Relaxed crystal structures

MgFeAl5 (P4/mmm), relaxed in r2SCAN:
{"group": "P4/mmm", "cell": {"a": 4.156, "c": 6.567}, "sites": [["Mg", "1a", 0, 0, 0], ["Fe", "1b", 0, 0, 0.5], ["Al", "1c", 0.5, 0.5, 0], ["Al", "4i", 0, 0.5, 0.3019]]}

NaFe3Al9 (C2/m), relaxed in r2SCAN:
{"group": "C2/m", "cell": {"a": 5.022, "b": 12.579, "c": 6.664, "beta": 110.9}, "sites": [["Na", "2a", 0, 0, 0], ["Fe", "2d", 0, 0.5, 0.5], ["Fe", "4e", 0.25, 0.25, 0], ["Al", "2c", 0, 0, 0.5], ["Al", "8j", 0.0936, 0.386, 0.2172], ["Al", "8j", 0.1676, 0.175, 0.334]]}

FeIr4Al5 (P4/mmm), relaxed in r2SCAN:
{"group": "P4/mmm", "cell": {"a": 2.96, "c": 14.834}, "sites": [["Fe", "1a", 0, 0, 0], ["Ir", "2g", 0, 0, 0.195], ["Ir", "2g", 0, 0, 0.3985], ["Al", "1d", 0.5, 0.5, 0.5], ["Al", "2h", 0.5, 0.5, 0.0886], ["Al", "2h", 0.5, 0.5, 0.2944]]}

FeCo4Al5 (P4/mmm), relaxed in r2SCAN:
{"group": "P4/mmm", "cell": {"a": 2.799, "c": 14.821}, "sites": [["Fe", "1a", 0, 0, 0], ["Co", "2g", 0, 0, 0.2074], ["Co", "2g", 0, 0, 0.4026], ["Al", "1d", 0.5, 0.5, 0.5], ["Al", "2h", 0.5, 0.5, 0.1091], ["Al", "2h", 0.5, 0.5, 0.3045]]}
